Relaxed structures from a DFT study of an O vacancy in amorphous InGaZnO4 (cooled at 270 K/ps)

They can include metastable forms and reference structures, such as a clean host or a free molecule. Learned potentials proposed many of the starting structures, and made any amorphous part.

A periodic cell (Ga24In24O95Zn24, charge +2), relaxed in r2SCAN:
167
Lattice="12.8965 0 0 0 12.8965 0 0 0 12.8965" pbc="T T T"
O 0.439 0.576 0.02
In 6.263 8.244 0.006
In 8.353 0.522 0.075
In 0.284 8.892 0.07
O 6.431 1.958 0.227
In 12.806 2.588 0.161
O 0.666 4.63 0.174
O 6.995 6.084 0.312
Ga 3.016 7.376 0.582
In 3.425 10.929 0.565
Zn 5.28 5.222 0.691
O 10.525 9.476 0.712
Zn 8.643 9.951 0.875
Ga 0.209 11.92 0.87
O 5.228 9.928 0.952
O 4.736 7.271 1.165
In 11.914 5.396 1.294
O 8.858 2.082 1.417
O 10.014 6.252 1.353
Zn 3.148 1.484 1.534
O 4.342 12.722 1.489
O 8.415 11.733 1.647
O 11.568 3.376 1.673
O 7.565 8.507 1.687
O 1.775 11.369 1.656
In 6.26 11.685 1.655
O 1.454 2.502 1.808
O 4.212 4.188 1.85
In 2.156 4.538 1.75
Zn 8.121 6.426 1.753
O 1.847 6.639 1.781
In 6.929 2.426 2.139
O 11.895 11.669 2.172
O 12.872 9.021 2.304
Ga 10.223 2.556 2.522
Ga 11.155 9.942 2.522
Zn 4.943 8.881 2.675
O 6.773 0.496 2.983
Zn 1.447 10.169 3.103
Zn 0.683 7.364 3.171
O 12.102 6.041 3.33
Zn 10.357 6.906 3.274
O 3.116 9.116 3.263
O 10.526 0.92 3.402
O 3.527 1.828 3.478
O 6.566 3.923 3.45
O 10.052 8.763 3.494
O 8.447 6.5 3.638
Zn 7.981 8.487 3.594
O 5.385 11.058 3.573
In 8.725 12.435 3.679
In 4.803 0.185 3.892
In 1.317 2.24 3.923
O 2.235 4.334 3.872
Ga 11.863 12.551 3.95
O 0.787 0.121 4.011
O 9.683 3.51 4.035
In 4.509 3.716 3.954
O 10.577 11.197 4.11
O 8.031 10.45 4.388
O 6.044 8.517 4.484
O 12.361 2.921 4.708
In 8.109 4.751 4.732
Zn 11.696 4.759 4.758
O 1.378 7.599 5.011
Ga 3.084 8.515 4.968
Ga 6.307 10.334 4.997
O 0.97 10.401 5.035
O 5.522 1.746 5.267
O 3.921 6.891 5.277
O 8.52 0.828 5.397
In 10.385 1.869 5.397
Ga 1.609 12.151 5.429
In 9.782 9.859 5.507
O 3.443 12.58 5.465
In 2.337 5.463 5.621
Ga 5.631 7.215 5.815
O 11.644 0.18 5.859
O 6.669 5.753 5.85
O 11.552 8.63 5.912
Zn 3.686 1.859 6.047
O 3.945 3.976 6.003
O 10.271 5.524 5.967
Ga 0.444 8.902 6.033
O 1.653 2.099 6.081
Ga 7.118 1.738 6.209
O 0.261 4.989 6.311
O 9.005 8.09 6.49
O 3.472 9.543 6.451
Ga 0.07 3.085 6.575
O 7.948 3.437 6.584
O 6.122 11.084 6.608
Ga 10.624 7.196 6.659
Zn 4.217 11.387 6.862
O 11.12 2.863 7.051
O 9.375 11.133 7.103
O 1.433 12.299 7.223
Zn 6.733 4.805 7.558
O 6.04 7.818 7.556
In 11.115 12.083 7.566
In 9.716 4.309 7.717
O 2.506 5.497 7.739
O 0.981 8.251 7.723
Zn 7.583 11.814 7.673
O 6.731 0.901 7.8
Ga 7.885 7.489 7.789
Zn 1.856 1.186 8.002
O 3.742 2.087 8.042
Ga 3.76 4.064 7.953
Zn 2.908 8.623 8.031
In 0.497 6.153 8.082
O 8.309 5.784 8.331
O 11.43 7.035 8.314
O 0.562 2.755 8.446
O 12.396 10.638 8.457
O 4.3 12.304 8.648
O 5.266 4.794 8.706
Ga 5.19 1.057 8.781
Ga 1.151 11.375 8.785
O 10.723 0.425 9.198
O 7.723 8.669 9.218
Ga 5.783 8.397 9.418
In 12.101 8.764 9.361
O 2.461 10.191 9.4
O 10.354 3.566 9.507
O 3.913 7.792 9.483
O 1.169 0.107 9.638
O 7.948 11.847 9.569
In 11.867 2.077 9.782
Ga 1.304 3.771 9.884
O 3.088 4.023 9.905
O 0.365 5.308 9.963
Ga 3.962 11.136 10.008
Ga 9.217 0.064 10.22
O 5.386 10.013 10.29
In 4.333 5.826 10.383
O 5.337 1.671 10.506
Ga 8.839 8.747 10.647
O 10.523 9.426 10.568
O 0.587 8.215 10.805
Zn 2.502 8.449 10.779
O 6.144 7.108 10.888
O 8.461 1.6 11.03
Zn 6.933 11.066 10.983
O 0.806 2.461 11.056
Ga 9.53 3.161 11.087
Zn 3.997 3.004 11.282
O 8.062 4.236 11.251
Zn 6.662 2.893 11.391
O 9.107 7.09 11.427
In 1.898 0.588 11.462
Ga 7.642 5.976 11.451
Zn 0.722 6.174 11.649
O 3.457 11.94 11.595
O 11.078 2.466 11.782
O 5.179 4.461 11.771
O 2.787 6.542 11.8
O 9.695 12.237 11.866
O 7.769 9.537 11.984
Zn 10.868 10.779 11.981
O 12.769 10.792 12.328
Zn 5.08 0.631 12.36
O 3.341 1.696 12.491
O 6.573 12.243 12.479
O 2.469 9.052 12.806
O 12.246 7.043 12.862
Zn 10.336 7.584 12.86

A periodic cell (Ga24In24O95Zn24, charge +2), relaxed in HSE06:
167
Lattice="12.8965 0 0 0 12.8965 0 0 0 12.8965" pbc="T T T"
O 0.44 0.579 0.029
In 6.265 8.242 0.018
In 8.348 0.516 0.073
In 0.297 8.891 0.065
O 6.427 1.967 0.235
In 12.793 2.586 0.151
O 0.65 4.619 0.191
O 6.987 6.084 0.321
Ga 3.011 7.368 0.57
In 3.432 10.926 0.551
Zn 5.262 5.227 0.683
O 10.505 9.481 0.728
Zn 8.625 9.95 0.893
Ga 0.216 11.919 0.881
O 5.229 9.933 0.958
O 4.73 7.279 1.143
In 11.901 5.384 1.289
O 10.023 6.256 1.349
O 8.849 2.048 1.428
Zn 3.131 1.474 1.535
O 4.34 12.718 1.465
O 11.536 3.368 1.643
O 1.789 11.365 1.642
Zn 8.133 6.433 1.746
O 7.555 8.497 1.699
In 6.242 11.698 1.659
O 8.387 11.734 1.658
O 1.442 2.503 1.827
In 2.138 4.53 1.764
O 1.857 6.624 1.771
O 4.184 4.211 1.855
In 6.932 2.4 2.144
O 11.92 11.657 2.194
O 12.88 9.018 2.292
Ga 10.214 2.548 2.522
Ga 11.163 9.935 2.522
Zn 4.943 8.877 2.672
O 6.76 0.493 2.988
Zn 1.458 10.162 3.089
Zn 0.687 7.355 3.153
O 12.104 6.032 3.312
Zn 10.355 6.898 3.275
O 3.125 9.109 3.268
O 10.527 0.917 3.402
O 6.536 3.894 3.434
O 3.532 1.819 3.48
O 10.067 8.759 3.506
O 8.449 6.476 3.637
Zn 7.992 8.473 3.605
O 5.392 11.081 3.584
In 8.723 12.429 3.678
In 4.809 0.191 3.918
In 1.309 2.236 3.933
In 4.485 3.712 3.933
O 2.231 4.331 3.881
O 0.777 0.124 4.035
O 9.642 3.485 4.028
Ga 11.855 12.55 3.96
O 10.566 11.197 4.101
O 8.042 10.443 4.394
O 6.046 8.522 4.488
O 12.362 2.934 4.703
In 8.065 4.727 4.701
Zn 11.737 4.786 4.782
O 1.382 7.596 4.996
Ga 3.084 8.516 4.971
Ga 6.319 10.335 4.99
O 0.999 10.388 5.032
O 5.525 1.722 5.282
O 3.919 6.897 5.294
O 8.519 0.828 5.383
In 10.377 1.869 5.386
Ga 1.612 12.14 5.433
In 9.793 9.87 5.511
O 3.438 12.578 5.477
In 2.354 5.457 5.623
O 6.663 5.756 5.83
Ga 5.632 7.221 5.817
O 11.611 0.176 5.861
O 11.56 8.649 5.925
Zn 3.688 1.869 6.049
O 3.954 3.974 5.987
O 10.315 5.548 5.981
Ga 0.453 8.892 6.021
O 1.647 2.111 6.084
Ga 7.123 1.728 6.21
O 0.282 4.989 6.323
O 3.493 9.541 6.445
O 9.025 8.111 6.509
Ga 0.065 3.089 6.572
O 7.938 3.44 6.562
O 6.145 11.084 6.6
Ga 10.638 7.217 6.677
Zn 4.245 11.385 6.86
O 11.11 2.875 7.023
O 9.405 11.139 7.104
O 1.378 12.302 7.215
Zn 6.729 4.824 7.546
O 6.052 7.816 7.558
In 11.131 12.089 7.58
In 9.703 4.309 7.676
O 2.506 5.482 7.728
O 1.001 8.245 7.703
Zn 7.602 11.809 7.682
O 6.737 0.91 7.807
Ga 7.892 7.498 7.788
Ga 3.761 4.061 7.949
Zn 1.849 1.183 7.997
O 3.748 2.092 8.038
Zn 2.919 8.629 8.025
In 0.513 6.164 8.081
O 8.318 5.788 8.294
O 11.462 7.069 8.321
O 0.539 2.749 8.447
O 12.395 10.653 8.501
O 4.316 12.305 8.647
O 5.257 4.802 8.697
Ga 5.194 1.06 8.78
Ga 1.163 11.374 8.784
O 10.738 0.433 9.206
O 7.723 8.653 9.232
Ga 5.785 8.393 9.428
In 12.095 8.781 9.38
O 2.472 10.191 9.387
O 10.313 3.561 9.468
O 3.92 7.785 9.483
O 1.252 0.095 9.637
O 7.967 11.852 9.581
In 11.839 2.115 9.768
Ga 1.3 3.759 9.878
O 3.08 4.019 9.897
O 0.381 5.306 9.949
Ga 3.961 11.144 10.005
Ga 9.232 0.07 10.23
O 5.387 10.02 10.273
In 4.332 5.822 10.375
O 5.337 1.675 10.503
O 10.515 9.409 10.589
Ga 8.83 8.737 10.663
O 0.581 8.227 10.804
Zn 2.499 8.439 10.774
O 6.14 7.11 10.9
O 8.474 1.603 11.041
O 0.79 2.454 11.047
Zn 6.934 11.067 10.986
Ga 9.516 3.177 11.064
O 8.052 4.245 11.248
Zn 3.996 3 11.273
Zn 6.66 2.894 11.399
O 9.096 7.087 11.444
In 1.892 0.589 11.473
Ga 7.631 5.978 11.469
Zn 0.716 6.164 11.647
O 3.445 11.928 11.594
O 11.082 2.526 11.75
O 5.164 4.468 11.764
O 2.782 6.543 11.788
O 9.706 12.253 11.878
O 7.757 9.529 11.993
Zn 10.857 10.772 11.996
Zn 5.079 0.639 12.373
O 12.756 10.784 12.357
O 3.329 1.696 12.486
O 6.58 12.25 12.485
O 2.468 9.045 12.807
O 12.261 7.045 12.871
Zn 10.353 7.587 12.858

A periodic cell (Ga24In24O95Zn24, charge +2), relaxed in r2SCAN:
167
Lattice="12.8965 0 0 0 12.8965 0 0 0 12.8965" pbc="T T T"
O 0.445 0.583 0.023
In 8.655 0.395 0.132
In 6.229 8.21 0.051
In 0.328 8.876 0.126
In 12.833 2.601 0.178
O 0.64 4.665 0.17
O 6.155 2.464 0.353
O 6.874 5.926 0.371
Zn 5.473 4.525 0.557
Ga 3.081 7.406 0.613
In 3.451 10.996 0.584
O 10.537 9.467 0.727
Zn 8.649 9.886 0.899
O 5.283 10.04 0.906
Ga 0.234 11.927 0.881
In 11.884 5.405 1.293
O 4.731 7.465 1.326
O 8.885 2.051 1.358
O 9.973 6.222 1.36
Zn 3.289 1.782 1.514
O 4.413 12.832 1.487
In 6.317 11.728 1.649
O 11.557 3.381 1.668
In 2.117 4.621 1.749
O 7.589 8.436 1.669
O 1.8 11.398 1.683
O 8.493 11.69 1.668
O 1.453 2.565 1.809
O 4.118 4.049 1.796
Zn 8.058 6.342 1.752
O 1.834 6.71 1.774
In 7.016 2.381 2.209
O 11.896 11.679 2.169
O 12.874 9.049 2.342
Ga 10.233 2.542 2.515
Ga 11.151 9.947 2.536
Zn 4.901 8.969 2.678
O 6.83 0.471 3.01
Zn 1.432 10.223 3.142
Zn 0.674 7.393 3.194
O 12.095 6.064 3.326
Zn 10.324 6.9 3.262
O 3.098 9.209 3.329
O 10.523 0.906 3.392
O 6.538 3.925 3.448
O 3.505 1.846 3.516
O 10.028 8.76 3.493
O 8.427 6.477 3.636
Zn 7.942 8.451 3.594
O 5.401 11.069 3.56
In 8.75 12.405 3.727
In 4.773 0.185 3.865
In 1.309 2.252 3.908
In 4.489 3.737 3.939
O 2.244 4.386 3.865
O 0.783 0.133 4.02
O 9.573 3.438 3.998
Ga 11.87 12.548 3.951
O 10.6 11.177 4.13
O 8.033 10.448 4.39
O 6.053 8.539 4.517
O 12.346 2.951 4.689
In 8.083 4.749 4.746
Zn 11.753 4.811 4.786
O 1.374 7.622 5.033
Ga 3.082 8.541 5.001
Ga 6.31 10.351 5.005
O 0.921 10.438 5.073
O 5.53 1.713 5.261
O 3.926 6.92 5.286
O 8.534 0.81 5.424
In 10.377 1.886 5.386
In 9.771 9.827 5.511
Ga 1.588 12.181 5.461
O 3.428 12.582 5.467
In 2.343 5.497 5.619
O 11.634 0.192 5.849
Ga 5.633 7.237 5.844
O 6.669 5.773 5.872
O 11.539 8.611 5.92
Zn 3.688 1.862 6.037
O 3.932 3.976 5.993
O 10.273 5.509 5.961
O 1.642 2.104 6.072
Ga 0.426 8.921 6.051
Ga 7.121 1.724 6.208
O 0.272 4.991 6.316
O 8.995 8.076 6.514
O 3.449 9.565 6.488
Ga 0.068 3.084 6.573
O 7.943 3.431 6.592
O 6.116 11.102 6.614
Ga 10.61 7.178 6.673
Zn 4.208 11.395 6.864
O 11.12 2.873 7.034
O 9.364 11.117 7.103
O 1.405 12.332 7.257
In 11.107 12.074 7.543
Zn 6.742 4.801 7.567
O 6.036 7.836 7.589
In 9.73 4.297 7.742
O 2.511 5.55 7.725
O 0.957 8.277 7.747
Zn 7.581 11.802 7.692
O 6.749 0.896 7.806
Ga 7.874 7.482 7.82
Ga 3.754 4.094 7.932
Zn 1.867 1.21 8.018
O 3.757 2.098 8.042
In 0.502 6.165 8.083
Zn 2.879 8.659 8.07
O 8.323 5.773 8.338
O 11.429 7.018 8.321
O 0.563 2.763 8.45
O 12.37 10.65 8.499
O 4.266 12.32 8.642
O 5.244 4.859 8.662
Ga 5.199 1.042 8.765
Ga 1.118 11.41 8.825
O 10.695 0.438 9.153
O 7.718 8.67 9.247
In 12.107 8.747 9.377
O 2.437 10.231 9.431
O 10.399 3.518 9.518
O 3.91 7.851 9.513
Ga 5.786 8.445 9.457
O 7.911 11.865 9.601
O 1.112 0.149 9.677
In 11.912 2.007 9.811
Ga 1.286 3.791 9.887
O 3.069 4.052 9.855
O 0.375 5.34 9.973
Ga 3.95 11.169 10.024
Ga 9.216 0.062 10.195
O 5.396 10.078 10.31
In 4.316 5.872 10.364
O 5.398 1.623 10.499
O 10.512 9.331 10.601
Ga 8.791 8.736 10.706
O 0.601 8.21 10.828
Zn 2.512 8.496 10.827
O 6.119 7.149 10.946
O 8.504 1.575 11.118
O 0.817 2.487 11.071
Zn 4.051 2.982 11.12
Ga 9.586 3.155 11.113
Zn 6.906 11.149 11.074
Zn 6.768 2.798 11.336
O 8.112 4.218 11.251
In 1.924 0.617 11.488
O 5.269 4.434 11.541
Ga 7.557 5.92 11.521
O 8.991 7.093 11.532
O 3.461 11.981 11.61
Zn 0.734 6.207 11.663
O 11.101 2.403 11.811
O 2.822 6.558 11.842
O 9.833 12.188 11.781
O 7.735 9.591 12.015
Zn 10.935 10.684 11.968
O 12.818 10.77 12.357
Zn 5.139 0.788 12.489
O 3.365 1.784 12.45
O 6.704 12.476 12.54
O 2.5 9.085 12.824
O 12.225 7.062 12.882
Zn 10.314 7.573 12.879

A periodic cell (Ga24In24O95Zn24, charge +2), relaxed in r2SCAN:
167
Lattice="12.8965 0 0 0 12.8965 0 0 0 12.8965" pbc="T T T"
O 0.476 0.573 0.044
In 6.282 8.326 0.001
In 0.322 8.919 0.067
In 8.386 0.608 0.151
In 12.802 2.557 0.222
O 0.616 4.615 0.2
O 7.025 6.192 0.289
O 6.393 2.057 0.351
Ga 3.018 7.454 0.592
In 3.45 10.983 0.571
Zn 5.262 5.379 0.705
O 10.515 9.539 0.751
O 5.272 10.044 0.94
Ga 0.259 11.933 0.925
Zn 8.637 10.004 0.955
O 4.758 7.337 1.089
In 11.826 5.37 1.242
O 9.989 6.323 1.306
O 8.808 2.143 1.529
Zn 3.239 1.597 1.676
O 11.557 3.352 1.726
In 2.097 4.562 1.743
O 1.813 11.351 1.708
In 6.283 11.789 1.712
O 8.425 11.794 1.738
O 4.33 12.786 1.657
O 4.174 4.292 1.826
Zn 8.106 6.499 1.76
O 1.857 6.673 1.788
O 7.511 8.592 1.765
O 1.486 2.482 1.894
O 11.917 11.73 2.206
In 6.866 2.471 2.27
O 12.882 9.044 2.326
Ga 11.178 9.989 2.542
Ga 10.208 2.561 2.605
Zn 5.117 9.089 2.72
O 6.762 0.546 3.127
Zn 0.551 7.31 3.091
O 3.195 9.013 3.082
Zn 1.538 10.105 3.131
O 12.033 5.971 3.308
Zn 10.348 6.92 3.256
O 10.495 0.921 3.489
O 10.054 8.774 3.49
O 8.456 6.483 3.636
O 5.495 11.028 3.635
O 3.687 1.993 3.71
O 6.504 3.89 3.665
Zn 7.992 8.48 3.673
In 8.706 12.441 3.804
In 4.768 0.167 3.941
In 4.433 4.218 3.937
O 2.123 4.324 3.868
In 1.345 2.225 4.005
Ga 11.884 12.574 4.006
O 0.822 0.089 4.119
O 9.711 3.559 4.107
O 10.64 11.181 4.141
Ga 3.184 7.955 4.527
O 6.117 8.511 4.515
O 8.095 10.477 4.541
O 4.109 6.318 4.635
Zn 11.57 4.682 4.73
O 12.359 2.897 4.787
In 8.08 4.81 4.824
O 1.415 7.399 4.897
O 1.117 10.27 5.067
Ga 6.352 10.298 5.115
O 3.491 12.283 5.426
In 10.366 1.87 5.484
In 9.916 9.79 5.501
Ga 1.678 12.029 5.484
O 8.526 0.825 5.556
In 2.222 5.361 5.64
O 11.672 8.49 5.832
O 11.601 0.172 5.908
O 5.505 1.068 5.85
Ga 5.468 7.269 5.853
Zn 3.768 2.056 6.028
O 10.28 5.501 6.044
O 6.713 5.925 5.992
Ga 0.58 8.755 5.989
O 1.701 2.195 6.141
O 3.974 4.019 6.084
O 3.9 8.381 6.176
O 0.245 4.979 6.429
Ga 7.181 1.688 6.491
O 9.044 8.057 6.486
Ga 0.044 3.082 6.644
O 7.955 3.504 6.59
Ga 10.664 7.178 6.69
O 6.258 10.909 6.813
Zn 4.818 12.204 6.874
O 11.105 2.851 7.138
O 1.379 12.367 7.234
O 9.643 10.827 7.274
Zn 6.739 4.826 7.632
In 11.204 12.084 7.645
O 2.591 5.737 7.712
O 6.054 7.808 7.667
O 1.107 8.196 7.679
In 9.686 4.305 7.781
Ga 7.876 7.462 7.762
Zn 3.075 7.818 7.804
Zn 1.911 1.241 8.015
Ga 3.773 4.166 8.031
Zn 7.841 10.885 7.978
O 3.722 2.223 8.118
In 0.453 6.185 8.155
O 6.864 1.579 8.26
O 8.321 5.812 8.444
O 11.438 7.125 8.368
O 0.557 2.781 8.505
O 12.496 10.681 8.547
O 5.264 4.903 8.775
Ga 1.256 11.425 8.813
O 4.482 12.55 8.755
Ga 5.228 1.371 8.958
O 7.811 8.878 9.105
O 10.717 0.442 9.245
Ga 5.794 8.483 9.417
In 12.086 8.847 9.414
O 3.927 7.832 9.54
O 2.559 10.328 9.486
O 10.364 3.606 9.572
O 7.962 11.835 9.63
O 1.293 0.171 9.661
In 11.858 2.099 9.829
Ga 1.288 3.788 9.949
O 3.058 4.146 9.947
O 0.351 5.328 10.011
Ga 4.055 11.274 9.997
Ga 9.188 0.119 10.254
O 5.439 10.095 10.302
In 4.354 5.934 10.468
Ga 8.844 8.861 10.627
O 10.535 9.529 10.623
O 5.271 1.863 10.706
Zn 2.488 8.661 10.663
O 0.606 8.252 10.798
O 6.227 7.217 10.861
O 8.443 1.643 11.105
O 0.801 2.481 11.114
Ga 9.523 3.189 11.137
Zn 6.931 11.156 11.098
O 8.092 4.304 11.343
Zn 3.914 3.16 11.429
Ga 7.704 6.065 11.434
O 9.151 7.192 11.372
In 1.959 0.649 11.509
Zn 6.64 3.036 11.537
O 3.588 12.065 11.645
Zn 0.772 6.228 11.674
O 11.071 2.48 11.837
O 5.178 4.567 11.83
O 2.77 6.545 11.861
O 9.681 12.303 11.916
O 7.799 9.601 12.02
Zn 10.876 10.867 12.05
Zn 5.077 0.74 12.409
O 12.779 10.821 12.38
O 3.316 1.801 12.616
O 6.592 12.365 12.554
Zn 10.363 7.671 12.832
O 2.492 9.12 12.768
O 12.265 7.074 12.879

A periodic cell (Ga24In24O95Zn24, charge +2), relaxed in HSE06:
167
Lattice="12.8965 0 0 0 12.8965 0 0 0 12.8965" pbc="T T T"
In 6.279 8.317 0.036
O 0.477 0.578 0.054
In 8.377 0.608 0.149
In 0.33 8.921 0.065
In 12.789 2.558 0.206
O 0.604 4.605 0.215
O 7.017 6.177 0.308
O 6.394 2.063 0.356
Ga 3.002 7.439 0.559
In 3.455 10.976 0.563
Zn 5.236 5.373 0.697
O 10.498 9.543 0.773
Ga 0.267 11.935 0.935
O 4.737 7.317 1.026
Zn 8.622 10.002 0.98
O 5.272 10.052 0.968
In 11.82 5.359 1.239
O 10.001 6.319 1.307
O 8.8 2.111 1.548
Zn 3.228 1.597 1.671
O 11.527 3.343 1.692
O 1.826 11.344 1.695
In 6.268 11.814 1.715
O 8.397 11.798 1.749
O 4.325 12.784 1.669
O 4.146 4.292 1.831
In 2.08 4.552 1.759
Zn 8.12 6.495 1.761
O 1.861 6.656 1.768
O 7.517 8.572 1.777
O 1.476 2.482 1.906
O 11.94 11.722 2.222
In 6.867 2.45 2.271
O 12.888 9.04 2.319
Ga 11.188 9.984 2.549
Ga 10.204 2.554 2.607
Zn 5.107 9.167 2.772
O 6.748 0.548 3.132
Zn 0.559 7.298 3.075
O 3.201 9.003 3.1
Zn 1.546 10.098 3.123
O 12.035 5.96 3.291
Zn 10.35 6.914 3.255
O 10.498 0.918 3.491
O 10.065 8.769 3.505
O 6.485 3.881 3.634
O 8.463 6.46 3.642
O 3.679 1.99 3.716
Zn 8.002 8.461 3.685
O 5.508 11.05 3.66
In 8.709 12.442 3.8
In 4.762 0.176 3.95
In 4.42 4.217 3.929
O 2.117 4.318 3.875
In 1.343 2.222 4.011
Ga 11.883 12.571 4.013
O 0.816 0.093 4.138
O 9.704 3.552 4.106
O 10.643 11.177 4.132
Ga 3.186 7.928 4.526
O 6.135 8.531 4.529
O 8.115 10.488 4.544
O 4.107 6.302 4.625
Zn 11.57 4.681 4.73
O 12.364 2.898 4.782
In 8.045 4.787 4.799
O 1.418 7.389 4.887
O 1.14 10.266 5.066
Ga 6.383 10.313 5.126
O 3.488 12.308 5.439
O 8.527 0.836 5.534
In 10.369 1.861 5.477
In 9.931 9.804 5.503
Ga 1.681 12.026 5.49
In 2.225 5.35 5.641
O 5.51 1.073 5.84
Ga 5.483 7.275 5.848
O 11.684 8.512 5.843
O 11.578 0.16 5.914
Zn 3.765 2.056 6.021
O 6.687 5.905 5.954
Ga 0.594 8.751 5.977
O 1.689 2.191 6.145
O 3.964 4.016 6.073
O 10.32 5.523 6.055
O 3.916 8.357 6.165
O 0.266 4.974 6.445
Ga 7.183 1.689 6.48
O 9.065 8.079 6.502
Ga 0.04 3.086 6.639
O 7.947 3.508 6.57
Ga 10.681 7.199 6.698
O 6.284 10.926 6.814
Zn 4.835 12.212 6.876
O 11.096 2.861 7.11
O 1.349 12.349 7.235
O 9.663 10.847 7.265
Zn 6.734 4.869 7.621
In 9.675 4.309 7.738
O 2.595 5.729 7.702
O 6.08 7.804 7.669
O 1.131 8.185 7.655
In 11.221 12.089 7.659
Ga 7.903 7.492 7.782
Zn 3.091 7.801 7.795
Zn 1.906 1.232 8.011
Ga 3.772 4.162 8.021
Zn 7.865 10.927 7.983
O 3.729 2.222 8.108
In 0.465 6.199 8.149
O 6.86 1.557 8.24
O 8.335 5.821 8.399
O 11.467 7.16 8.368
O 0.532 2.767 8.505
O 12.49 10.694 8.595
O 5.255 4.903 8.769
Ga 1.265 11.417 8.819
O 4.496 12.547 8.76
Ga 5.23 1.371 8.951
O 7.818 8.872 9.131
O 10.736 0.448 9.255
Ga 5.8 8.476 9.425
In 12.064 8.864 9.441
O 10.316 3.599 9.53
O 3.942 7.82 9.534
O 2.566 10.319 9.484
O 1.377 0.155 9.661
O 7.998 11.83 9.658
In 11.827 2.138 9.812
Ga 1.28 3.775 9.937
O 3.045 4.136 9.932
O 0.355 5.321 9.987
Ga 4.051 11.275 9.996
Ga 9.213 0.123 10.274
O 5.44 10.1 10.284
In 4.351 5.928 10.456
O 5.276 1.868 10.695
Zn 2.482 8.643 10.654
Ga 8.829 8.854 10.659
O 10.52 9.517 10.654
O 0.589 8.266 10.798
O 6.226 7.215 10.874
O 8.459 1.643 11.114
O 0.791 2.472 11.105
Ga 9.505 3.204 11.112
Zn 6.928 11.15 11.102
O 8.081 4.315 11.335
Zn 3.908 3.151 11.407
O 9.138 7.19 11.397
In 1.951 0.647 11.519
Zn 6.628 3.05 11.549
Ga 7.69 6.07 11.462
Zn 0.75 6.225 11.658
O 3.582 12.051 11.65
O 11.075 2.543 11.801
O 5.155 4.57 11.821
O 2.747 6.561 11.816
O 9.7 12.327 11.941
O 7.777 9.591 12.042
Zn 10.866 10.862 12.076
Zn 5.078 0.748 12.398
O 12.768 10.816 12.407
O 3.313 1.793 12.605
O 6.592 12.37 12.56
Zn 10.375 7.673 12.841
O 2.483 9.116 12.772
O 12.275 7.078 12.889
